Relaxed structures from a DFT study of SiH3SiHSiH3 adsorbed on Si-terminated IrSi(011) (axes b < a < c)

They can include metastable forms and reference structures, such as a clean host or a free molecule. Learned potentials proposed many of the starting structures, and made any amorphous part.

A slab (H7Ir48Si51), relaxed in rev-vdW-DF2 with the first 48 atoms held:
106
Lattice="13.176 0 0 -5.5698 11.9409 0 0 0 25" pbc="T T F"
Si 6.923 2.416 6
Si -0.296 2.818 6
Si 2.237 5.401 6
Si 8.194 5.803 6
Si -2.449 8.386 6
Si 3.507 8.788 6
Si 6.04 11.371 6
Si -1.179 11.774 6
Ir 0.398 0.6 6.788
Ir 4.62 2.107 6.788
Ir 8.888 3.585 6.788
Ir -0.066 5.092 6.788
Ir 4.201 6.571 6.788
Ir 8.423 8.078 6.788
Ir -0.485 9.556 6.788
Ir 3.737 11.063 6.788
Ir 6.696 0.194 7.05
Ir 10.963 1.672 7.05
Ir 2.009 3.179 7.05
Ir 6.277 4.657 7.05
Ir -2.677 6.164 7.05
Ir 1.59 7.643 7.05
Ir 5.812 9.15 7.05
Ir -3.096 10.628 7.05
Si 2.703 0.961 7.837
Si 8.66 1.364 7.837
Si 11.193 3.947 7.837
Si 3.973 4.349 7.837
Si 6.506 6.932 7.837
Si -0.713 7.334 7.837
Si 1.82 9.917 7.837
Si 7.777 10.319 7.837
Si 12.434 0.724 8.916
Si 5.215 1.126 8.916
Si 7.747 3.709 8.916
Si 0.528 4.111 8.916
Si 3.061 6.694 8.916
Si 9.018 7.096 8.916
Si -1.625 9.68 8.916
Si 4.331 10.082 8.916
Ir 10.131 0.415 9.704
Ir 1.222 1.894 9.704
Ir 5.444 3.401 9.704
Ir 9.712 4.879 9.704
Ir 0.758 6.386 9.704
Ir 5.025 7.864 9.704
Ir -3.929 9.371 9.704
Ir 0.339 10.849 9.704
Ir 7.524 1.499 9.915
Ir -1.374 2.975 9.915
Ir 2.847 4.498 9.923
Ir 7.105 5.967 9.906
Ir -1.851 7.472 9.903
Ir 2.418 8.943 9.949
Ir 6.647 10.463 9.916
Ir -2.258 11.938 9.918
Si 3.504 2.284 10.746
Si 9.508 2.652 10.745
Si -1.166 5.258 10.724
Si 7.323 8.241 10.743
Si 0.115 8.636 10.715
Si 2.629 11.236 10.749
Si -4.548 11.609 10.749
Si 4.785 5.651 10.816
Si 0.145 2.149 11.882
Si 6.148 2.507 11.868
Si 8.584 5.126 11.867
Si 1.523 5.5 11.875
Si 3.937 8.121 11.865
Si -3.211 8.487 11.879
Si -0.749 11.108 11.869
Si 5.277 11.47 11.885
Ir 6.864 0.314 12.615
Ir 11 1.869 12.595
Ir 2.191 3.302 12.612
Ir 6.264 4.862 12.562
Ir -2.527 6.257 12.567
Ir 5.98 9.246 12.594
Ir -3.048 10.815 12.604
Ir 1.679 7.806 12.736
Ir 4.207 1.341 12.784
Ir 8.376 2.891 12.804
Ir -0.468 4.342 12.778
Ir 8.022 7.322 12.809
Ir -0.957 8.853 12.804
Ir 3.33 10.32 12.801
Ir 7.516 11.851 12.816
Ir 3.696 5.878 13.258
Si 9.126 0.656 13.414
Si 1.888 1.074 13.439
Si 10.359 4.054 13.404
Si -0.3 6.609 13.363
Si 5.742 7.043 13.449
Si 8.24 9.609 13.403
Si 0.975 10.068 13.423
Si 4.49 3.57 13.517
Si 2.656 7.402 14.833
H 4.462 3.506 15.209
Si 3.539 4.883 15.437
H 3.627 8.373 15.444
H -0.018 6.097 15.923
H 2.351 4.192 16.018
H 4.418 5.383 16.544
Si 1.064 6.955 16.519
H 0.462 8.287 16.841
H 1.555 6.323 17.781

A slab (H7Ir48Si51), relaxed in rev-vdW-DF2 with the first 48 atoms held:
106
Lattice="13.176 0 0 -5.5698 11.9409 0 0 0 25" pbc="T T F"
Si 6.923 2.416 6
Si -0.296 2.818 6
Si 2.237 5.401 6
Si 8.194 5.803 6
Si -2.449 8.386 6
Si 3.507 8.788 6
Si 6.04 11.371 6
Si -1.179 11.774 6
Ir 0.398 0.6 6.788
Ir 4.62 2.107 6.788
Ir 8.888 3.585 6.788
Ir -0.066 5.092 6.788
Ir 4.201 6.571 6.788
Ir 8.423 8.078 6.788
Ir -0.485 9.556 6.788
Ir 3.737 11.063 6.788
Ir 6.696 0.194 7.05
Ir 10.963 1.672 7.05
Ir 2.009 3.179 7.05
Ir 6.277 4.657 7.05
Ir -2.677 6.164 7.05
Ir 1.59 7.643 7.05
Ir 5.812 9.15 7.05
Ir -3.096 10.628 7.05
Si 2.703 0.961 7.837
Si 8.66 1.364 7.837
Si 11.193 3.947 7.837
Si 3.973 4.349 7.837
Si 6.506 6.932 7.837
Si -0.713 7.334 7.837
Si 1.82 9.917 7.837
Si 7.777 10.319 7.837
Si 12.434 0.724 8.916
Si 5.215 1.126 8.916
Si 7.747 3.709 8.916
Si 0.528 4.111 8.916
Si 3.061 6.694 8.916
Si 9.018 7.096 8.916
Si -1.625 9.68 8.916
Si 4.331 10.082 8.916
Ir 10.131 0.415 9.704
Ir 1.222 1.894 9.704
Ir 5.444 3.401 9.704
Ir 9.712 4.879 9.704
Ir 0.758 6.386 9.704
Ir 5.025 7.864 9.704
Ir -3.929 9.371 9.704
Ir 0.339 10.849 9.704
Ir 7.517 1.49 9.912
Ir -1.374 2.98 9.906
Ir 2.84 4.486 9.923
Ir 7.115 5.964 9.907
Ir -1.851 7.471 9.912
Ir 6.638 10.456 9.904
Ir -2.265 11.931 9.909
Ir 2.428 8.973 9.951
Si 3.509 2.266 10.739
Si 9.502 2.647 10.712
Si -1.182 5.253 10.731
Si 4.822 5.632 10.716
Si 7.314 8.248 10.734
Si 0.109 8.643 10.71
Si -4.559 11.601 10.727
Si 2.645 11.221 10.804
Si 3.919 8.085 11.825
Si -0.805 11.082 11.843
Si 0.093 2.104 11.875
Si 6.106 2.447 11.868
Si 8.578 5.098 11.877
Si 1.425 5.41 11.86
Si -3.257 8.441 11.879
Si 5.181 11.393 11.909
Ir 10.948 1.806 12.53
Ir 6.261 4.793 12.545
Ir 6.856 0.247 12.592
Ir 2.148 3.229 12.596
Ir -2.552 6.222 12.575
Ir 1.611 7.708 12.576
Ir 5.944 9.213 12.581
Ir -3.097 10.771 12.571
Ir 4.178 1.309 12.793
Ir 8.336 2.851 12.758
Ir -0.52 4.287 12.786
Ir 3.679 5.834 12.779
Ir 7.984 7.279 12.784
Ir -1.002 8.812 12.787
Ir 7.457 11.799 12.769
Ir 3.248 10.17 13.128
Si 1.826 1.013 13.411
Si 4.403 3.595 13.423
Si 10.322 3.99 13.397
Si -0.317 6.568 13.397
Si 5.683 6.977 13.404
Si 8.193 9.568 13.414
Si 9.056 0.687 13.488
Si 0.819 10.089 13.497
Si 2.629 8.261 14.632
H 9.399 0.54 15.148
H 5.63 7.098 15.282
Si 3.87 10.817 15.287
H 1.614 8.553 15.724
H 5.275 10.743 15.784
Si 4.227 7.145 15.944
H 3.922 5.717 16.255
H 2.914 10.811 16.437
H 4.51 7.885 17.222

A slab (H7Ir48Si51), relaxed in rev-vdW-DF2 with the first 48 atoms held:
106
Lattice="13.176 0 0 -5.5698 11.9409 0 0 0 25" pbc="T T F"
Si 6.923 2.416 6
Si -0.296 2.818 6
Si 2.237 5.401 6
Si 8.194 5.803 6
Si -2.449 8.386 6
Si 3.507 8.788 6
Si 6.04 11.371 6
Si -1.179 11.774 6
Ir 0.398 0.6 6.788
Ir 4.62 2.107 6.788
Ir 8.888 3.585 6.788
Ir -0.066 5.092 6.788
Ir 4.201 6.571 6.788
Ir 8.423 8.078 6.788
Ir -0.485 9.556 6.788
Ir 3.737 11.063 6.788
Ir 6.696 0.194 7.05
Ir 10.963 1.672 7.05
Ir 2.009 3.179 7.05
Ir 6.277 4.657 7.05
Ir -2.677 6.164 7.05
Ir 1.59 7.643 7.05
Ir 5.812 9.15 7.05
Ir -3.096 10.628 7.05
Si 2.703 0.961 7.837
Si 8.66 1.364 7.837
Si 11.193 3.947 7.837
Si 3.973 4.349 7.837
Si 6.506 6.932 7.837
Si -0.713 7.334 7.837
Si 1.82 9.917 7.837
Si 7.777 10.319 7.837
Si 12.434 0.724 8.916
Si 5.215 1.126 8.916
Si 7.747 3.709 8.916
Si 0.528 4.111 8.916
Si 3.061 6.694 8.916
Si 9.018 7.096 8.916
Si -1.625 9.68 8.916
Si 4.331 10.082 8.916
Ir 10.131 0.415 9.704
Ir 1.222 1.894 9.704
Ir 5.444 3.401 9.704
Ir 9.712 4.879 9.704
Ir 0.758 6.386 9.704
Ir 5.025 7.864 9.704
Ir -3.929 9.371 9.704
Ir 0.339 10.849 9.704
Ir 7.523 1.502 9.906
Ir -1.38 2.979 9.942
Ir 2.843 4.493 9.914
Ir 7.114 5.967 9.918
Ir -1.848 7.471 9.914
Ir 2.43 8.949 9.918
Ir 6.648 10.463 9.925
Ir -2.267 11.938 9.899
Si 3.521 2.269 10.742
Si 9.489 2.667 10.716
Si -1.175 5.269 10.743
Si 7.305 8.25 10.747
Si 0.136 8.623 10.745
Si 2.633 11.23 10.729
Si 4.824 5.638 10.751
Si -4.591 11.622 10.806
Si 0.137 2.15 11.871
Si 6.156 2.514 11.882
Si 8.62 5.135 11.871
Si 1.473 5.502 11.883
Si 3.944 8.116 11.884
Si -3.224 8.476 11.871
Si -0.788 11.097 11.866
Si 5.32 11.447 11.862
Ir -3.12 10.848 12.533
Ir 6.84 0.286 12.574
Ir 11.043 1.821 12.643
Ir 2.175 3.278 12.587
Ir 6.324 4.841 12.608
Ir -2.512 6.281 12.61
Ir 1.624 7.839 12.6
Ir 5.992 9.267 12.622
Ir 4.208 1.349 12.81
Ir 8.412 2.876 12.808
Ir -0.48 4.342 12.791
Ir 3.711 5.877 12.82
Ir 8.008 7.309 12.786
Ir -1.001 8.861 12.802
Ir 3.33 10.308 12.782
Ir 7.487 11.864 13.329
Si 9.068 0.638 13.374
Si 4.435 3.636 13.407
Si 10.35 4.086 13.415
Si -0.251 6.623 13.41
Si 5.687 7.04 13.444
Si 0.98 10.025 13.408
Si 1.928 1.079 13.456
Si 8.278 9.555 13.477
Si 11.559 1.081 14.818
H 8.414 9.459 15.19
H 10.437 0.265 15.455
Si 7.692 10.896 15.515
H 0.284 3.384 15.843
H 6.587 10.326 16.343
Si -0.881 2.641 16.412
H -4.404 11.414 16.409
H 11.18 3.6 16.693
H -0.484 1.98 17.695

A slab (H7Ir48Si51), relaxed in rev-vdW-DF2 with the first 48 atoms held:
106
Lattice="13.176 0 0 -5.5698 11.9409 0 0 0 25" pbc="T T F"
Si 6.923 2.416 6
Si -0.296 2.818 6
Si 2.237 5.401 6
Si 8.194 5.803 6
Si -2.449 8.386 6
Si 3.507 8.788 6
Si 6.04 11.371 6
Si -1.179 11.774 6
Ir 0.398 0.6 6.788
Ir 4.62 2.107 6.788
Ir 8.888 3.585 6.788
Ir -0.066 5.092 6.788
Ir 4.201 6.571 6.788
Ir 8.423 8.078 6.788
Ir -0.485 9.556 6.788
Ir 3.737 11.063 6.788
Ir 6.696 0.194 7.05
Ir 10.963 1.672 7.05
Ir 2.009 3.179 7.05
Ir 6.277 4.657 7.05
Ir -2.677 6.164 7.05
Ir 1.59 7.643 7.05
Ir 5.812 9.15 7.05
Ir -3.096 10.628 7.05
Si 2.703 0.961 7.837
Si 8.66 1.364 7.837
Si 11.193 3.947 7.837
Si 3.973 4.349 7.837
Si 6.506 6.932 7.837
Si -0.713 7.334 7.837
Si 1.82 9.917 7.837
Si 7.777 10.319 7.837
Si 12.434 0.724 8.916
Si 5.215 1.126 8.916
Si 7.747 3.709 8.916
Si 0.528 4.111 8.916
Si 3.061 6.694 8.916
Si 9.018 7.096 8.916
Si -1.625 9.68 8.916
Si 4.331 10.082 8.916
Ir 10.131 0.415 9.704
Ir 1.222 1.894 9.704
Ir 5.444 3.401 9.704
Ir 9.712 4.879 9.704
Ir 0.758 6.386 9.704
Ir 5.025 7.864 9.704
Ir -3.929 9.371 9.704
Ir 0.339 10.849 9.704
Ir 7.517 1.496 9.94
Ir -1.379 2.966 9.909
Ir 2.828 4.493 9.894
Ir 7.114 5.955 9.895
Ir -1.856 7.469 9.911
Ir 2.427 8.937 9.897
Ir 6.64 10.451 9.915
Ir 3.338 0.03 9.99
Si 3.515 2.309 10.692
Si 9.51 2.644 10.709
Si -1.188 5.249 10.723
Si 4.829 5.628 10.694
Si 7.305 8.232 10.73
Si 0.13 8.615 10.693
Si 2.624 11.218 10.711
Si -4.546 11.586 10.744
Si 0.06 2.048 11.87
Si 6.057 2.437 11.893
Si 8.553 5.06 11.875
Si 1.39 5.361 11.857
Si 3.885 8.044 11.863
Si -3.296 8.398 11.88
Si -0.774 10.955 11.908
Si 5.222 11.373 11.869
Ir 2.137 3.153 12.487
Ir 6.239 4.769 12.516
Ir 1.561 7.694 12.47
Ir 6.783 0.218 12.616
Ir 10.935 1.769 12.551
Ir -2.569 6.173 12.564
Ir 5.92 9.169 12.576
Ir -3.119 10.712 12.601
Ir 8.324 2.797 12.73
Ir 3.625 5.785 12.694
Ir -1.048 8.725 12.724
Ir 3.24 10.21 12.732
Ir 4.147 1.19 12.816
Ir -0.539 4.235 12.756
Ir 7.948 7.243 12.773
Ir 7.455 11.762 12.786
Si 9.09 0.552 13.398
Si 1.808 0.991 13.437
Si 10.286 3.963 13.394
Si -0.303 6.509 13.405
Si 5.604 6.928 13.401
Si 8.177 9.515 13.418
Si 4.298 3.628 13.523
Si 0.955 9.713 13.581
Si 1.194 11.503 14.927
H 4.388 3.504 15.047
Si 4.781 1.427 15.062
H 6.071 2.05 15.504
H -0.281 11.797 15.551
H 3.8 1.491 16.194
H 3.794 10.913 16.643
H 8.785 1.354 16.656
Si 2.681 11.901 16.7
H 1.899 11.714 17.961
